Relaxed structures from a DFT study of perovskite SrTiO3 with 1 Cd for Sr in 8 formula units; stress-free

They can include metastable forms, forms that only their symmetry keeps from distorting, and reference structures, such as a clean host or a free molecule. Many lattices were held, and may come from another functional. Learned potentials proposed many of the starting structures, and made any amorphous part.

A crystal, started in the perovskite structure (CdSr7Ti8O24), loosely relaxed in PBEsol with the lattice free:
{"group": "Pmm2", "cell": {"a": 7.715, "b": 7.737, "c": 7.87}, "sites": [["Cd", "1d", 0.5, 0.5, 0.5506], ["O", "2e", 0.2393, 0, 0.7257], ["O", "2e", 0.2583, 0, 0.2768], ["O", "2f", 0.2379, 0.5, 0.2256], ["O", "2f", 0.2632, 0.5, 0.7759], ["O", "2g", 0, 0.2429, 0.2812], ["O", "2g", 0, 0.2628, 0.7265], ["O", "2h", 0.5, 0.2327, 0.778], ["O", "2h", 0.5, 0.2537, 0.2215], ["O", "4i", 0.2269, 0.2301, 0.0012], ["O", "4i", 0.2854, 0.2827, 0.5018], ["Sr", "1a", 0, 0, 0.0351], ["Sr", "1a", 0, 0, 0.5098], ["Sr", "1b", 0, 0.5, 0.0065], ["Sr", "1b", 0, 0.5, 0.5067], ["Sr", "1c", 0.5, 0, 0.0192], ["Sr", "1c", 0.5, 0, 0.5191], ["Sr", "1d", 0.5, 0.5, 0.0109], ["Ti", "4i", 0.2489, 0.2478, 0.7685], ["Ti", "4i", 0.2556, 0.2555, 0.2691]]}

A crystal, started in the perovskite structure (CdSr7Ti8O24), relaxed in PBEsol with the lattice free:
{"group": "C2", "cell": {"a": 10.972, "b": 10.981, "c": 7.756, "beta": 90.03}, "sites": [["Cd", "2a", 0, 0.4947, 0], ["O", "2a", 0, 0.2329, 0], ["O", "2a", 0, 0.7687, 0], ["O", "2b", 0, 0.2686, 0.5], ["O", "2b", 0, 0.7381, 0.5], ["O", "4c", 0.1044, 0.3975, 0.219], ["O", "4c", 0.105, 0.6067, 0.7769], ["O", "4c", 0.1106, 0.8912, 0.2619], ["O", "4c", 0.1107, 0.1124, 0.7352], ["O", "4c", 0.1405, 0.1437, 0.2659], ["O", "4c", 0.1419, 0.6442, 0.2406], ["O", "4c", 0.1429, 0.3594, 0.7613], ["O", "4c", 0.1431, 0.8604, 0.7375], ["O", "4c", 0.2319, 0.0042, 0.0005], ["O", "4c", 0.2347, 0.5009, 0.4992], ["Sr", "2a", 0, 0.9979, 0], ["Sr", "2b", 0, 0.4987, 0.5], ["Sr", "2b", 0, 0.9958, 0.5], ["Sr", "4c", 0.2494, 0.2467, 0.0088], ["Sr", "4c", 0.2497, 0.7475, 0.4897], ["Ti", "4c", 0.0003, 0.2453, 0.2491], ["Ti", "4c", 0.0027, 0.7436, 0.2462], ["Ti", "4c", 0.2493, 0.4937, 0.754], ["Ti", "4c", 0.2494, 0.4957, 0.2491]]}

A crystal, started in the perovskite structure (CdSr7Ti8O24), relaxed in r2SCAN+rVV10 with the lattice free:
{"group": "C2", "cell": {"a": 10.985, "b": 10.99, "c": 7.77, "beta": 90.02}, "sites": [["Cd", "2a", 0, 0.4952, 0], ["O", "2a", 0, 0.2342, 0], ["O", "2a", 0, 0.767, 0], ["O", "2b", 0, 0.2665, 0.5], ["O", "2b", 0, 0.7383, 0.5], ["O", "4c", 0.1056, 0.3958, 0.2212], ["O", "4c", 0.1061, 0.6075, 0.7756], ["O", "4c", 0.1118, 0.1132, 0.7368], ["O", "4c", 0.1119, 0.8896, 0.2612], ["O", "4c", 0.1395, 0.142, 0.2643], ["O", "4c", 0.1405, 0.6423, 0.2409], ["O", "4c", 0.1412, 0.3606, 0.7609], ["O", "4c", 0.1416, 0.8612, 0.7381], ["O", "4c", 0.2335, 0.0029, 0.0004], ["O", "4c", 0.2358, 0.5005, 0.4994], ["Sr", "2a", 0, 0.9983, 0], ["Sr", "2b", 0, 0.4989, 0.5], ["Sr", "2b", 0, 0.9967, 0.5], ["Sr", "4c", 0.2496, 0.2474, 0.0075], ["Sr", "4c", 0.2497, 0.7479, 0.4907], ["Ti", "4c", 0.0002, 0.2464, 0.2488], ["Ti", "4c", 0.0023, 0.7446, 0.2466], ["Ti", "4c", 0.2492, 0.4947, 0.7534], ["Ti", "4c", 0.2494, 0.4966, 0.2486]]}

A crystal, started in the perovskite structure (CdSr7Ti8O24), relaxed in LDA with the lattice free:
{"group": "P-4m2", "cell": {"a": 7.672, "c": 7.702}, "sites": [["Cd", "1a", 0, 0, 0], ["O", "4h", 0.2683, 0.2683, 0], ["O", "4i", 0.2346, 0.2346, 0.5], ["O", "4j", 0, 0.207, 0.2195], ["O", "4j", 0, 0.2864, 0.7599], ["O", "4k", 0.2148, 0.5, 0.2646], ["O", "4k", 0.2802, 0.5, 0.7369], ["Sr", "1b", 0.5, 0.5, 0], ["Sr", "1c", 0.5, 0.5, 0.5], ["Sr", "1d", 0, 0, 0.5], ["Sr", "2g", 0, 0.5, 0.0087], ["Sr", "2g", 0, 0.5, 0.5108], ["Ti", "8l", 0.2483, 0.2502, 0.7524]]}
